Relaxed structures from a DFT study of the aqueous cleavage of the Si-Si bond of Si(SiH3)F2-SiH3 (a cluster model of silicon) by HF; no further explicit waters

They can include metastable forms and fragments. Learned potentials proposed many of the starting structures.

The reactants' complex (3 F, 7 H and 3 Si atoms, singlet), relaxed in B3LYP-D4 in a continuum of water:
13
pbc="F F F"
F -0.104 -0.093 2.112
Si -0.031 0.139 0.504
F -1.621 0.084 0.066
Si 1.032 -1.721 -0.477
Si 0.728 2.33 0.092
F -3.553 -1.702 -0.191
H 1.019 -1.544 -1.95
H 2.429 -1.773 0.018
H 0.3 -2.955 -0.097
H -0.141 3.291 0.816
H 2.128 2.433 0.572
H 0.672 2.578 -1.37
H -2.86 -1.068 -0.094

The products' complex (3 F, 7 H and 3 Si atoms, singlet), relaxed in B3LYP-D4 in a continuum of water:
13
pbc="F F F"
F 0.139 -2.129 1.501
Si 1.186 -1.05 0.947
F 2.602 -1.497 1.549
Si 1.208 -0.853 -1.379
Si -1.923 1.536 0.229
F 0.825 0.312 1.711
H 1.968 0.375 -1.706
H 1.88 -2.061 -1.911
H -0.193 -0.766 -1.845
H -1.971 2.221 1.543
H -3.097 1.936 -0.586
H -1.946 0.066 0.432
H -0.678 1.91 -0.485
